Relaxed structures from a DFT study of the aqueous cleavage of the Si-N bond of Si(NHSiH3)3-NH2 (a cluster model of silicon nitride) by NH2OH (by its O); 3 further explicit waters

They can include metastable forms and fragments. Learned potentials proposed many of the starting structures.

The reactants' complex (23 H, 5 N, 4 O and 4 Si atoms, singlet), relaxed in B3LYP-D4 in a continuum of water:
36
pbc="F F F"
Si 3.683 -0.156 -1.779
N 2.254 0.812 -1.677
Si 0.958 0.645 -0.552
N 1.162 -0.925 0.164
Si 1.917 -1.41 1.652
N -0.482 0.847 -1.454
Si -0.713 0.509 -3.132
N 0.874 1.763 0.769
O -3.199 1.295 0.075
N -3.567 -0.07 -0.135
O -1.668 -1.871 0.784
O -1.558 1.431 2.185
O -1.72 -1.083 3.383
H 4.423 -0.212 -0.49
H 3.38 -1.56 -2.162
H 4.567 0.442 -2.81
H 2.243 1.638 -2.277
H 1.127 -1.678 -0.53
H 0.992 -2.189 2.513
H 3.105 -2.26 1.383
H 2.338 -0.194 2.386
H -1.33 1.096 -0.936
H -0.174 -0.824 -3.508
H -2.173 0.531 -3.401
H -0.058 1.509 -4.018
H 0.727 2.736 0.495
H 1.634 1.741 1.449
H -2.607 1.295 0.88
H -3.655 -0.166 -1.151
H -4.517 -0.179 0.237
H -0.802 -1.501 0.517
H -2.348 -1.224 0.435
H -0.67 1.495 1.743
H -1.553 0.578 2.677
H -0.904 -1.382 3.812
H -1.687 -1.479 2.473

The products' complex (23 H, 5 N, 4 O and 4 Si atoms, singlet), relaxed in B3LYP-D4 in a continuum of water:
36
pbc="F F F"
Si 1.586 1.883 1.324
N 1.076 0.264 0.975
Si 0.302 -0.249 -0.462
N -0.284 1.099 -1.32
Si 0.304 1.716 -2.823
N 1.404 -1.165 -1.393
Si 3.122 -1.247 -1.192
N -1.96 0.899 2.427
O -1.071 -1.164 -0.142
N -0.898 -2.272 0.754
O -2.858 2.029 0.048
O 1.484 -2.647 2.25
O -3.605 -0.524 -1.016
H 2.422 1.83 2.549
H 0.437 2.792 1.571
H 2.385 2.467 0.218
H 1.385 -0.458 1.631
H -1.112 1.565 -0.924
H 0.006 0.821 -3.974
H -0.353 3.023 -3.065
H 1.776 1.908 -2.789
H 1.019 -1.726 -2.155
H 3.523 -2.048 -0.004
H 3.691 -1.893 -2.401
H 3.709 0.106 -1.032
H -2.557 0.12 2.712
H -3.633 -0.603 -1.981
H -1.031 0.511 2.248
H -1.637 -2.155 1.454
H -3.237 1.246 -0.402
H -1.157 -3.098 0.206
H -2.547 1.662 0.926
H -1.875 1.516 3.237
H 2.206 -2.83 1.629
H -2.701 -0.819 -0.764
H 0.678 -2.556 1.68

An intermediate (23 H, 5 N, 4 O and 4 Si atoms, singlet), relaxed in B3LYP-D4 in a continuum of water:
36
pbc="F F F"
Si -0.657 1.793 2.894
N -1.446 1.19 1.478
Si -0.653 0.134 0.355
N 0.282 0.895 -0.939
Si 0.231 2.61 -1.216
N -0.826 -1.608 0.343
Si -0.15 -2.589 1.612
N -2.302 0.239 -0.834
O 0.668 0.002 1.557
N 2.042 0.057 1.202
O 3.034 -1.369 -1.056
O -0.2 -0.299 -3.475
O 0.645 -2.539 -2.034
H -0.446 0.807 3.985
H 0.624 2.5 2.64
H -1.592 2.818 3.452
H -2.405 1.494 1.33
H 1.251 0.565 -0.92
H 0.763 3.424 -0.092
H -1.179 3.012 -1.448
H 1.034 2.921 -2.426
H -1.664 -2.01 -0.079
H -0.528 -2.176 2.987
H -0.713 -3.953 1.402
H 1.324 -2.712 1.534
H -3.141 -0.119 -0.367
H -0.044 0.176 -2.617
H -2.522 1.195 -1.129
H 2.52 -0.465 1.942
H 2.679 -0.863 -0.282
H 2.333 1.033 1.334
H 2.244 -1.813 -1.434
H -2.19 -0.306 -1.694
H 0.447 0.078 -4.09
H 0.159 -2.265 -1.224
H 0.38 -1.855 -2.689
